Relaxed structures from a DFT study of atomic Cl adsorbed on Al/Rh-terminated RhAl(110)

They can include metastable forms and reference structures, such as a clean host or a free molecule. Learned potentials proposed many of the starting structures, and made any amorphous part.

A slab (Al32ClRh32), relaxed in rev-vdW-DF2 with the first 32 atoms held:
65
Lattice="10.3569 0 0 -3.4523 9.7646 0 0 0 22.5" pbc="T T F"
Rh 0.863 1.221 6
Al 3.452 1.221 6
Rh 6.042 1.221 6
Al 8.631 1.221 6
Al 0 3.662 6
Rh 2.589 3.662 6
Al 5.178 3.662 6
Rh 7.768 3.662 6
Rh -0.863 6.103 6
Al 1.726 6.103 6
Rh 4.315 6.103 6
Al 6.905 6.103 6
Al -1.726 8.544 6
Rh 0.863 8.544 6
Al 3.452 8.544 6
Rh 6.042 8.544 6
Al 0 0 8.114
Rh 2.589 0 8.114
Al 5.178 0 8.114
Rh 7.768 0 8.114
Rh -0.863 2.441 8.114
Al 1.726 2.441 8.114
Rh 4.315 2.441 8.114
Al 6.905 2.441 8.114
Al -1.726 4.882 8.114
Rh 0.863 4.882 8.114
Al 3.452 4.882 8.114
Rh 6.042 4.882 8.114
Rh -2.589 7.324 8.114
Al 0 7.324 8.114
Rh 2.589 7.324 8.114
Al 5.179 7.324 8.114
Rh 0.865 1.225 10.187
Al 3.456 1.221 10.233
Rh 6.055 1.224 10.207
Al 8.633 1.219 10.24
Rh 7.769 3.648 10.207
Rh 2.582 3.666 10.185
Al 5.168 3.669 10.24
Rh -0.856 6.095 10.182
Al 1.727 6.102 10.245
Rh 4.309 6.108 10.185
Al 6.905 6.099 10.233
Al -1.716 8.537 10.241
Rh 0.873 8.54 10.182
Rh 6.037 8.541 10.187
Al 0 3.656 10.267
Al 3.457 8.546 10.267
Rh 4.301 2.431 12.238
Rh 6.046 4.9 12.238
Rh -2.575 7.3 12.243
Rh -0.836 9.759 12.243
Rh -0.821 2.357 12.278
Rh 0.869 4.89 12.262
Rh 2.584 7.316 12.262
Rh 4.409 9.753 12.278
Al 1.733 2.439 12.443
Al -1.716 4.868 12.403
Al 3.465 4.873 12.43
Al -0.001 7.324 12.433
Al 5.183 7.318 12.443
Al -3.368 9.705 12.388
Al 1.743 9.761 12.403
Al 6.814 2.505 12.466
Cl 8.007 1.66 14.299

A slab (Al32ClRh32), relaxed in rev-vdW-DF2 with the first 32 atoms held:
65
Lattice="10.3569 0 0 -3.4523 9.7646 0 0 0 22.5" pbc="T T F"
Rh 0.863 1.221 6
Al 3.452 1.221 6
Rh 6.042 1.221 6
Al 8.631 1.221 6
Al 0 3.662 6
Rh 2.589 3.662 6
Al 5.178 3.662 6
Rh 7.768 3.662 6
Rh -0.863 6.103 6
Al 1.726 6.103 6
Rh 4.315 6.103 6
Al 6.905 6.103 6
Al -1.726 8.544 6
Rh 0.863 8.544 6
Al 3.452 8.544 6
Rh 6.042 8.544 6
Al 0 0 8.114
Rh 2.589 0 8.114
Al 5.178 0 8.114
Rh 7.768 0 8.114
Rh -0.863 2.441 8.114
Al 1.726 2.441 8.114
Rh 4.315 2.441 8.114
Al 6.905 2.441 8.114
Al -1.726 4.882 8.114
Rh 0.863 4.882 8.114
Al 3.452 4.882 8.114
Rh 6.042 4.882 8.114
Rh -2.589 7.324 8.114
Al 0 7.324 8.114
Rh 2.589 7.324 8.114
Al 5.179 7.324 8.114
Rh 0.856 1.225 10.185
Al 3.441 1.228 10.24
Rh 6.043 1.207 10.208
Al 0.001 3.661 10.246
Rh 2.582 3.667 10.185
Al 5.179 3.658 10.233
Rh 7.774 3.654 10.182
Rh -0.853 6.099 10.182
Rh 4.311 6.1 10.188
Al 6.914 6.096 10.241
Al -1.723 8.545 10.233
Rh 0.876 8.547 10.208
Al 3.454 8.543 10.24
Rh 6.042 8.549 10.188
Al 8.63 1.215 10.267
Al 1.731 6.105 10.267
Rh 4.319 2.458 12.238
Rh 6.055 4.859 12.243
Rh -2.563 7.318 12.243
Rh -0.879 9.755 12.238
Rh -0.858 2.449 12.262
Rh 0.857 4.874 12.262
Rh 2.682 7.312 12.277
Rh 4.356 9.682 12.278
Al 1.738 2.432 12.431
Al 6.914 2.427 12.404
Al 3.456 4.876 12.443
Al 8.629 4.883 12.434
Al 0.016 7.319 12.403
Al 5.262 7.264 12.388
Al -3.446 9.763 12.443
Al 5.088 0.064 12.466
Cl 2.827 8.982 14.299
